Relaxed structures: amorphous B80H10N10 at 2.234 g/cm³

A learned potential made each cell by melting and quenching, and DFT then relaxed it at 0 K.

A cell of the glass, at a fixed density (88 B, 11 H and 11 N atoms), relaxed in r2SCAN+rVV10:
110
Lattice="9.3973 0 0 0 9.3973 0 0 0 9.3973" pbc="T T T"
B 6.444 5.207 0.124
H 2.972 5.407 0.069
H 4.806 0.336 0.172
H 3.596 2.34 0.177
N 6.548 3.784 0.317
N 0.521 0.022 0.392
N 0.744 4.182 0.376
B 4.771 7.427 0.442
B 1.733 3.095 0.593
N 3.335 7.695 0.647
B 7.897 7.671 0.563
B 7.445 1.318 0.698
B 7.269 2.984 1.131
B 9.296 8.234 1.246
B 5.523 6.104 1.288
B 7.248 6.309 1.309
B 1.437 0.733 1.433
B 6.213 7.798 1.418
N 1.425 2.138 1.631
B 0.194 4.507 1.728
B 2.781 7.822 1.898
B 1.103 7.42 2.023
B 8.202 2.012 2.093
H 4.929 5.587 2.18
H 4.765 1.54 2.382
B 8.264 5.471 2.441
B 8.21 3.647 2.54
B 0.653 5.913 2.561
B 1.857 8.996 2.563
B 7.163 0.829 2.698
B 0.439 2.557 2.742
B 6.283 8.69 2.914
H 4.983 3.755 3.041
B 5.517 0.924 3.088
B 0.146 8.461 3.054
B 1.113 4.42 3.288
B 3.236 8.398 3.572
B 7.997 8.957 3.608
H 2.841 2.206 3.743
B 0.818 7.114 3.868
B 6.664 1.992 4.002
B 4.696 9.169 4.007
B 5.555 3.518 4.059
B 7.313 3.526 4.058
B 9.293 5.71 4.105
B 7.061 7.676 4.211
B 1.526 8.749 4.166
B 0.314 1.838 4.333
B 2.429 4.174 4.417
B 7.603 5.828 4.352
B 3.914 6.837 4.529
N 2.836 2.668 4.659
B 2.314 7.345 4.699
B 5.384 7.664 4.755
B 5.355 1.233 4.924
B 8.625 0.542 4.968
B 0.753 4.582 4.971
B 8.189 2.263 5.102
B 6.519 4.716 5.128
B 3.572 5.222 5.06
B 4.267 2.655 5.246
B 0.981 0.445 5.26
B 1.638 2.056 5.446
B 0.225 3.14 5.466
B 4.884 4.269 5.496
B 6.67 6.676 5.472
B 0.951 6.32 5.585
B 4.978 9.099 5.746
B 2.009 4.958 6.083
B 2.876 6.518 6.054
B 7.895 1.213 6.449
B 4.613 1.558 6.538
B 9.303 0.113 6.593
B 6.24 0.789 6.667
B 3.625 0.22 6.758
B 8.592 2.819 6.768
B 1.445 0.997 6.895
B 4.429 3.352 6.921
B 5.929 4.278 6.877
B 0.989 2.761 6.961
B 0.146 6.785 7.013
B 6.768 7.106 7.178
B 3.623 7.991 7.186
H 8.052 3.719 7.303
N 1.71 4.133 7.415
N 9.321 8.229 7.511
B 5.717 2.344 7.591
B 9.247 1.53 7.686
B 6.383 8.756 7.717
B 3.274 6.544 7.767
B 6.238 5.642 7.872
B 2.537 0.057 8.005
N 9.159 5.811 8.035
B 3.182 3.862 8.053
B 5.155 7.413 8.063
B 7.936 8.068 8.195
B 0.664 4.741 8.44
N 3.556 5.34 8.625
B 7.806 6.267 8.642
B 1.045 8.646 8.569
H 5.153 2.092 8.746
B 2.569 7.774 8.767
H 2.891 0.74 8.916
B 6.454 2.542 9.027
B 4.936 5.886 9.045
H 1.39 7.342 8.97
B 8.884 0.996 9.25
N 2.929 3.036 9.273
B 5.55 8.838 9.338
B 7.207 9.17 9.26

A cell of the glass, at a fixed density (88 B, 11 H and 11 N atoms), relaxed in r2SCAN+rVV10:
110
Lattice="9.3973 0 0 0 9.3973 0 0 0 9.3973" pbc="T T T"
B 0.594 2.114 0.008
B 6.924 6.73 0.086
N 5.201 0.122 0.158
B 2.182 7.458 0.192
B 8.673 1.188 0.453
N 3.25 2.323 0.599
B 2.989 3.899 0.608
B 9.026 8.872 0.592
B 1.889 1.37 0.742
H 6.769 2.09 0.7
H 5.734 3.733 0.689
H 1.623 6.342 0.749
B 1.423 8.83 0.708
H 9.017 4.38 0.921
B 3.761 7.204 0.927
B 4.902 0.398 1.573
B 3.74 5.618 1.571
B 0.472 1.943 1.701
H 2.923 4.518 1.704
B 4.119 1.838 1.82
B 0.424 8.537 2.031
B 8.844 0.534 2.096
B 1.407 0.468 2.187
H 6.642 5.955 2.23
B 4.285 8.252 2.224
H 6.196 2.597 2.529
H 1.579 5.081 2.537
H 8.448 4.894 2.612
H 0.683 7.365 2.578
B 3.413 0.452 2.815
B 0.535 2.821 3.119
B 5.433 9.01 3.101
B 5.088 2.928 3.168
B 4.223 5.863 3.188
B 5.987 5.895 3.238
B 3.589 2.105 3.355
B 1.262 4.356 3.416
B 7.936 1.004 3.469
B 8.965 4.31 3.507
B 6.612 2.132 3.706
B 5.063 7.385 3.721
B 0.674 8.023 3.743
B 5.116 4.484 3.816
B 2.172 2.921 3.883
B 1.978 9.396 3.872
B 6.425 0.477 4.062
B 8.177 2.786 4.149
H 7.637 7.239 4.142
B 4.982 1.622 4.407
B 1.366 1.483 4.565
B 6.501 6.793 4.621
B 3.598 6.918 4.639
B 3.676 5.133 4.694
B 6.548 5.056 4.735
B 2.133 7.834 4.73
B 8.601 7.945 4.719
B 9.044 1.494 4.802
B 8.032 4.324 4.912
B 2.224 4.37 4.864
B 0.434 5.216 4.893
B 7.951 0.099 5.02
B 0.593 6.945 5.073
B 5.108 7.455 5.538
B 1.794 2.915 5.64
B 5.079 4.517 5.587
B 2.199 0.076 5.7
N 4.469 1.788 5.81
B 8.373 2.828 5.945
B 4.24 6.026 6.053
B 5.929 5.974 6.069
B 0.835 1.536 6.164
B 1.349 4.539 6.297
B 9.053 7.718 6.345
B 3.558 0.824 6.419
B 4.624 3.119 6.436
B 9.001 4.396 6.389
B 7.253 0.701 6.451
B 1.407 7.939 6.48
N 7.438 2.06 6.827
B 0.542 3.087 6.986
B 0.862 0.095 7.138
B 5.504 8.174 7.06
B 6.479 6.448 7.537
N 6.514 9.298 7.513
B 2.062 5.334 7.583
B 3.583 6.068 7.573
B 8.205 6.934 7.563
B 8.169 5.047 7.7
N 4.033 3.253 7.781
B 2.122 7.042 7.798
N 3.621 0.816 7.896
B 7.308 2.588 8.122
B 7.001 7.948 8.071
N 7.249 3.976 8.366
B 3.477 4.522 8.371
B 3.721 2.1 8.546
N 0.679 3.313 8.526
B 3.676 7.453 8.581
B 4.19 9.074 8.552
B 0.702 0.468 8.851
B 6.305 0.534 8.865
B 1.806 4.337 8.936
B 8.901 6.134 8.852
B 1.173 6.039 8.995
N 5.938 5.802 9.078
B 0.032 4.58 9.228
B 4.414 5.969 9.22
N 7.224 1.623 9.307
B 6.287 4.381 9.259
B 8.198 7.652 9.272

A cell of the glass, at a fixed density (88 B, 11 H and 11 N atoms), relaxed in r2SCAN+rVV10:
110
Lattice="9.3973 0 0 0 9.3973 0 0 0 9.3973" pbc="T T T"
N 4.329 9.207 0.016
B 0.433 1.17 0.127
B 8.037 9.115 0.202
B 3.591 1.03 0.425
H 8.091 2.504 0.39
B 4.274 5.027 0.427
H 5.177 2.401 0.489
N 4.169 2.29 0.554
B 3.354 3.531 0.563
H 6.986 4.055 0.729
B 1.102 8.95 0.683
B 9.065 6.083 0.773
B 5.826 6.924 0.848
B 9.072 7.839 0.841
N 8.676 1.922 0.992
B 1.333 5.495 0.988
B 2.006 0.997 1.068
B 4.043 6.666 1.07
B 4.78 8.309 1.107
B 1.863 3.891 1.525
B 7.716 0.952 1.704
B 7.894 8.699 1.8
B 5.189 5.407 1.909
H 6.67 1.452 2.001
B 6.781 4.639 2.101
B 0.374 6.506 2.138
B 6.363 8.066 2.07
B 2.093 8.814 2.101
B 9.143 2.716 2.171
B 3.49 4.364 2.204
B 1.435 2.41 2.263
B 3.466 7.816 2.293
B 8.225 5.609 2.446
B 0.365 8.152 2.363
B 6.565 6.371 2.464
B 2.044 5.346 2.592
B 3.671 6.108 2.726
B 2.143 0.971 2.821
B 8.1 3.882 2.828
B 4.878 8.637 2.959
B 8.656 0.084 3.256
B 2.458 3.742 3.315
B 0.481 1.484 3.434
H 5.484 1.169 3.477
B 1.038 9.154 3.482
B 5.176 5.921 3.652
B 5.944 7.493 3.719
B 9.023 4.984 3.817
N 4.877 0.456 3.895
B 2.041 2.2 3.944
B 4.157 7.294 3.892
B 1.414 5.21 4.234
H 5.29 5.027 4.417
B 3.656 1.205 4.534
B 8.31 3.353 4.456
B 7.942 8.869 4.707
B 1.647 8.373 4.832
B 0.511 2.4 4.957
B 1.99 3.53 5.042
N 6.582 8.17 4.974
B 0.37 4.133 5.116
N 4.453 2.447 5.188
H 6.58 4.253 5.172
B 1.762 6.665 5.217
B 3.313 7.645 5.315
N 7.02 3.36 5.418
B 5.545 9.345 5.449
B 2.783 0.043 5.518
B 5.88 2.299 5.518
B 3.63 3.483 5.709
B 0.209 7.701 5.67
B 8.338 6.513 5.949
N 6.406 1.079 5.998
B 6.8 7.032 5.987
H 5.956 5.972 6.087
B 9.358 1.484 6.205
B 8.807 4.904 6.237
B 8.872 9.254 6.192
B 4.143 8.906 6.404
B 2.849 6.283 6.55
B 1.233 9.138 6.466
B 3.468 4.703 6.745
B 7.645 0.908 6.754
B 7.632 3.514 6.868
B 4.156 7.329 7.103
B 2.729 0.41 7.218
B 5.655 6.531 7.236
B 1.333 6.956 7.211
N 8.388 2.162 7.277
B 9.249 6.172 7.355
H 2.759 1.571 7.501
B 7.569 7.119 7.597
B 9.085 4.554 7.823
N 6.426 3.742 7.882
B 7.994 8.757 7.858
H 5.962 2.862 8.123
B 2.765 7.103 8.15
B 1.73 8.537 8.059
B 0.256 2.282 8.246
B 5.445 4.974 8.196
B 3.648 8.668 8.188
N 0.683 3.633 8.365
B 3.479 4.573 8.465
H 7.038 9.236 8.684
B 8.256 5.788 8.775
B 6.525 6.235 8.825
B 0.092 8.892 8.813
B 7.052 4.577 8.999
B 1.783 4.222 9.201
B 2.792 5.977 9.372

A cell of the glass, at a fixed density (88 B, 11 H and 11 N atoms), relaxed in r2SCAN+rVV10:
110
Lattice="9.3973 0 0 0 9.3973 0 0 0 9.3973" pbc="T T T"
B 0.541 2.309 0.009
B 8.715 7.466 0.245
B 8.43 9.215 0.259
B 2.142 3 0.443
B 8.554 3.488 0.388
B 3.751 4.827 0.53
B 6.837 6.274 0.546
B 5.658 7.49 0.533
B 3.799 2.314 0.563
B 6.002 3.648 0.55
N 2.3 4.579 0.711
B 4.185 6.643 0.743
B 0.671 8.571 0.658
N 7.223 3.001 0.887
B 9.071 5.134 0.908
B 6.095 9.375 0.924
N 7.421 0.485 1.089
N 4.567 3.634 1.139
N 8.183 6.382 1.166
H 3.266 6.787 1.501
B 3.811 1.004 1.6
B 7.171 1.786 1.668
H 1.141 8.584 1.732
N 5.043 0.3 1.82
B 0.969 2.638 1.837
B 1.715 4.309 2.118
H 4.524 3.635 2.166
B 9.314 4.031 2.187
H 6.311 8.055 2.413
N 2.811 0.807 2.586
B 8.124 6.684 2.638
B 1.773 1.675 3.014
N 6.558 1.774 2.988
H 5.925 5.346 2.987
H 9.085 9.137 3.006
B 5.592 0.746 3.111
H 1.25 6.723 3.133
H 3.091 0.113 3.275
H 3.164 5.229 3.284
B 6.936 7.657 3.338
N 2.354 4.613 3.351
B 6.86 5.898 3.521
B 8.61 8.158 3.481
B 8.486 5.302 3.57
B 0.176 6.713 3.616
B 8.737 3.324 3.68
B 7.459 2.187 4.045
H 2.626 8.229 4.096
N 5.208 0.125 4.345
H 4.868 7.151 4.359
B 5.822 8.197 4.551
B 1.687 2.012 4.718
B 2.065 4.286 4.796
B 7.637 8.556 4.873
B 7.514 5.233 5.022
B 9.139 7.604 5.035
N 4.396 2.31 5.134
B 0.33 3.287 5.098
B 9.126 5.898 5.102
B 8.031 0.867 5.193
B 7.88 3.604 5.178
B 4.482 0.857 5.297
B 2.461 8.425 5.253
B 0.223 1.569 5.37
B 3.06 2.869 5.412
B 5.483 3.108 5.584
B 5.021 7.069 5.617
B 7.05 2.251 5.778
B 0.723 4.799 5.799
B 0.92 8.289 5.931
B 1.706 0.509 5.973
B 3.385 4.437 6.023
B 5.094 4.777 5.981
B 6.325 6.022 6.088
B 6.52 7.778 6.087
B 8.026 6.664 6.203
B 3.438 0.056 6.328
B 2.103 5.451 6.281
B 3.679 7.729 6.312
B 2.163 7.107 6.437
B 8.692 2.736 6.47
B 7.313 1.202 7.166
B 6.062 2.3 7.25
B 2.916 3.416 7.278
B 6.792 8.868 7.319
B 0.686 9.369 7.307
B 5.641 5.301 7.54
B 0.883 7.634 7.455
B 1.089 4.551 7.6
B 4.127 4.579 7.626
B 2.427 0.575 7.694
B 3.239 8.375 7.84
B 8.464 0.234 7.906
B 5.802 0.79 7.979
B 9.249 3.267 8.01
B 8.797 6.673 7.968
B 5.693 3.677 8.148
B 1.553 3.002 8.159
B 4.718 2.188 8.322
B 2.997 2.053 8.358
B 7.751 8.125 8.439
B 9.124 4.984 8.573
B 1.638 8.673 8.61
B 4.389 5.838 8.685
B 4.438 7.594 8.718
B 5.899 8.603 8.741
B 0.409 0.634 9.032
B 6.327 5.034 8.965
B 0.944 7.104 9.053
B 1.267 5.461 9.335

A cell of the glass, at a fixed density (88 B, 11 H and 11 N atoms), relaxed in r2SCAN+rVV10:
110
Lattice="9.3973 0 0 0 9.3973 0 0 0 9.3973" pbc="T T T"
B 5.941 3.13 0.066
B 4.149 3.752 0.315
B 1.023 4.82 0.323
B 3.693 5.598 0.262
B 3.763 0.945 0.44
B 2.991 2.526 0.366
B 2.011 6.229 0.483
B 7.041 5.59 0.747
B 5.384 6.425 0.844
B 9.046 8.369 1.112
B 7 3.911 1.215
B 0.036 2.117 1.321
B 2.509 9.299 1.262
B 1.691 2.601 1.494
N 7.77 7.996 1.518
B 0.553 3.789 1.565
N 5.288 7.683 1.647
B 5.397 3.528 1.697
B 4.3 4.951 1.698
B 8.058 6.509 1.656
B 2.328 7.687 1.681
B 3 1.567 1.924
B 2.986 6.166 1.855
B 0.957 8.805 2.019
B 8.332 3.217 2.13
B 6.003 5.097 2.064
B 1.287 1.109 2.199
B 6.503 8.307 2.161
B 4.021 7.819 2.343
H 5.841 1.616 2.5
N 8.931 6.024 2.639
N 5.372 2.479 2.793
B 9.213 4.58 2.872
B 1.53 3.948 3.049
B 2.85 5.111 3.159
H 6.26 5.469 3.163
B 3.928 2.144 3.271
B 0.215 0.238 3.411
N 6.488 9.072 3.391
B 1.269 8.008 3.549
B 8.585 1.794 3.568
H 5.938 2.822 3.573
N 4.026 8.244 3.724
B 3.077 3.548 3.844
B 0.152 6.754 3.751
B 8.255 3.523 3.945
B 7.772 0.258 4.03
B 1.922 6.427 3.988
B 1.01 1.507 4.062
H 4.001 1.373 4.199
B 5.305 8.778 4.215
H 7.215 3.889 4.398
B 1.607 2.987 4.544
B 0.384 4.22 4.513
B 2.796 8.043 4.542
B 9.117 8.351 4.58
H 4.706 5.492 4.718
B 3.61 5.035 4.775
B 1.336 9.321 4.782
B 9.361 2.603 5.017
H 7.539 6.301 5.022
B 0.695 5.77 5.103
B 8.624 6.766 5.177
B 2.34 6.4 5.629
N 5.458 8.908 5.615
B 7.719 1.224 5.724
B 2.865 3.584 5.656
B 2.535 9.325 5.972
B 6.661 9.38 6.224
B 8.73 7.991 6.349
B 3.038 5.123 6.404
H 5.837 5.437 6.37
B 3.034 7.751 6.379
B 4.316 8.889 6.475
B 0.615 9.301 6.463
B 9.331 1.402 6.574
B 0.175 6.466 6.622
B 8.192 2.545 6.724
B 3.701 1.068 6.797
B 6.535 1.746 6.855
B 4.958 2.355 6.862
B 3.26 2.598 7.028
N 7.396 8.329 6.997
B 9.27 5.031 7.212
B 2.278 4.019 7.29
B 5.507 5.264 7.493
B 2.005 8.45 7.503
B 0.466 7.898 7.582
B 8.311 3.874 7.776
B 3.883 7.832 7.844
B 6.979 7.43 7.864
B 3.896 4.939 8.025
B 9.376 2.386 8.078
B 5.092 3.64 8.074
B 4.226 0.06 8.174
B 2.734 1.289 8.245
B 0.746 4.014 8.246
B 1.825 2.716 8.365
B 4.628 6.47 8.483
B 5.972 1.674 8.664
B 6.977 4.432 8.75
B 6.383 6.196 8.702
B 2.601 9.12 8.936
B 1.556 7.602 9.022
H 8.93 6.962 9.112
N 0.036 7.865 9.073
H 9.166 0.619 9.189
N 5.094 0.679 9.176
H 7.88 1.63 9.337
N 8.917 1.596 9.348

A cell of the glass, at a fixed density (88 B, 11 H and 11 N atoms), relaxed in r2SCAN+rVV10:
110
Lattice="9.3973 0 0 0 9.3973 0 0 0 9.3973" pbc="T T T"
B 0.911 5.161 0.099
B 0.965 3.422 0.225
B 4.756 0.14 0.391
B 5.559 2.987 0.607
B 6.556 4.449 0.707
B 4.816 4.507 0.751
B 5.743 8.189 0.866
B 9.28 9.092 1.004
B 2.601 1.341 1.066
B 8.07 6.937 1.061
B 9.171 5.559 1.301
B 1.651 9.248 1.291
N 4.067 0.966 1.503
B 8.806 1.333 1.491
H 3.263 5.591 1.46
B 0.153 2.848 1.573
B 2.018 2.955 1.614
B 7.513 5.364 1.802
B 5.11 2.031 1.874
N 3.941 4.954 1.909
N 8.392 8.196 1.94
B 7.5 3.675 2.037
B 1.161 1.507 2.198
H 2.111 8.603 2.194
H 3.906 0.363 2.317
B 8.994 4.296 2.441
B 5.467 7.905 2.485
N 7.786 1.112 2.571
B 2.951 3.921 2.733
H 9.005 7.805 2.675
B 7.421 9.163 2.675
H 0.97 6.844 2.825
B 7.014 2.318 2.918
B 4.515 5.809 2.945
N 4.27 7.224 2.975
B 6.958 5.568 3.32
N 6.298 8.647 3.389
B 5.386 2.21 3.618
H 1.5 0.112 3.722
N 1.037 1.025 3.692
H 0.032 0.803 3.779
H 3.613 0.37 3.85
B 3.874 3.019 3.9
B 0.341 4.596 3.905
B 2.057 4.816 3.906
N 5.526 5.257 3.943
B 1.028 6.244 3.866
B 3.86 7.286 4.396
B 4.086 1.285 4.461
B 5.273 3.82 4.486
N 7.588 6.096 4.468
B 6.59 2.802 4.608
B 5.859 8.891 4.732
B 8.999 5.891 4.873
B 2.495 6.287 4.863
B 1.334 3.594 5.017
B 1.355 1.717 5.094
B 6.371 5.991 5.11
B 5.624 1.263 5.174
B 2.919 2.34 5.213
N 4.827 7.973 5.201
B 0.912 7.009 5.481
B 9.161 4.19 5.581
B 2.608 4.677 5.599
B 7.827 3.171 5.825
B 3.944 3.718 5.769
H 2.56 8.909 5.957
B 6.771 0.312 6.142
B 6.764 2.054 6.213
B 1.273 8.585 6.174
B 0.485 0.847 6.379
B 8.218 1.271 6.369
H 3.488 2.595 6.353
B 0.112 5.678 6.521
B 1.83 5.935 6.498
N 6.048 6.324 6.494
B 4.975 7.374 6.484
B 1.227 4.302 6.624
B 6.581 3.539 7.319
B 4.765 3.863 7.321
B 2.618 8.746 7.297
B 5.81 5.165 7.485
B 6.122 9.049 7.599
B 2.491 6.824 7.662
B 3.9 7.644 7.66
B 6.951 6.445 7.774
B 1.052 9.333 7.762
B 9.133 1.099 7.937
B 8.607 5.865 7.906
B 1.435 3.608 8.118
B 4.091 9.269 8.105
B 5.297 0.934 8.321
B 5.546 2.542 8.286
B 7.278 4.804 8.34
B 4.373 5.083 8.547
B 8.166 7.366 8.552
B 9.035 8.813 8.643
B 6.475 7.799 8.833
B 4.11 3.433 8.919
B 3.553 6.501 8.937
B 7.169 3.232 9.013
H 2.511 1.449 9.097
B 1.816 6.61 9.25
B 6.512 0.13 9.295
B 8.688 2.416 9.331
B 2.572 2.753 9.325
B 4.457 7.853 9.276
B 8.176 0.695 9.371
B 0.056 6.564 9.379
B 1.113 8.309 9.38
